Relaxed crystal structures

NaCa2Cl5 (Cmcm), relaxed in r2SCAN:
{"group": "Cmcm", "cell": {"a": 5.379, "b": 13.333, "c": 13.502}, "sites": [["Na", "4c", 0, 0.2052, 0.25], ["Ca", "8f", 0, 0.1397, 0.5611], ["Cl", "4c", 0, 0.7772, 0.25], ["Cl", "8f", 0, 0.0514, 0.1182], ["Cl", "8f", 0, 0.3156, 0.0591]]}

Na3Ca4(PO4)3(TeO3) (P63), relaxed in r2SCAN:
{"group": "P6_3", "cell": {"a": 10.698, "c": 6.917}, "sites": [["Na", "6c", 0.1589, 0.3392, 0], ["Ca", "2a", 0, 0, 0.2679], ["Ca", "6c", 0.056, 0.5403, 0.7288], ["P", "6c", 0.1662, 0.8198, 0.4891], ["Te", "2b", "1/3", "2/3", 0.1727], ["O", "6c", 0.0598, 0.6634, 0.4302], ["O", "6c", 0.08, 0.9007, 0.5229], ["O", "6c", 0.0981, 0.3766, 0.3315], ["O", "6c", 0.161, 0.6157, 0.0404], ["O", "6c", 0.1903, 0.4261, 0.6788]]}

Ca10Si3O12(SO4)3F2 (Pm), relaxed in r2SCAN:
{"group": "Pm", "cell": {"a": 9.41, "b": 6.899, "c": 9.461, "beta": 120.15}, "sites": [["Ca", "2c", 0.333, 0.2409, 0.667], ["Ca", "2c", 0.6658, 0.2427, 0.337], ["Ca", "1a", 0.2696, 0, 1.0418], ["Ca", "1a", 0.0185, 0, 0.2626], ["Ca", "1a", 0.7506, 0, 0.7833], ["Ca", "1b", 0.7954, 0.5, 0.0618], ["Ca", "1b", 1.0119, 0.5, 0.7688], ["Ca", "1b", 0.2492, 0.5, 0.2688], ["Si", "1a", 0.4196, 0, 0.3945], ["Si", "1a", 0.6438, 0, 0.044], ["Si", "1b", 0.0404, 0.5, 0.4294], ["S", "1a", 0.9844, 0, 0.6341], ["S", "1b", 0.6236, 0.5, 0.6599], ["S", "1b", 0.3846, 0.5, 0.9843], ["O", "1a", 0.3352, 0, 0.5069], ["O", "1a", 0.6208, 0, 0.5002], ["O", "2c", 0.3651, 0.1925, 0.2766], ["O", "1a", 0.5239, 0, 0.846], ["O", "1a", 0.5435, 0, 0.1431], ["O", "2c", 0.7641, 0.188, 0.108], ["O", "1a", 0.1651, 0, 0.7051], ["O", "1a", 0.9011, 0, 0.4536], ["O", "2c", 0.936, 0.1735, 0.6916], ["O", "1b", 0.6904, 0.5, 0.5479], ["O", "1b", 0.441, 0.5, 0.5653], ["O", "2c", 0.6801, 0.3283, 0.7666], ["O", "1b", 0.4975, 0.5, 0.1623], ["O", "1b", 0.4798, 0.5, 0.8982], ["O", "2c", 0.2776, 0.3264, 0.9359], ["O", "1b", 0.844, 0.5, 0.3609], ["O", "1b", 0.147, 0.5, 0.6294], ["O", "2c", 0.1031, 0.3129, 0.3704], ["F", "1a", 0.0113, 0, 0.0117], ["F", "1b", 0.016, 0.5, 0.013]]}
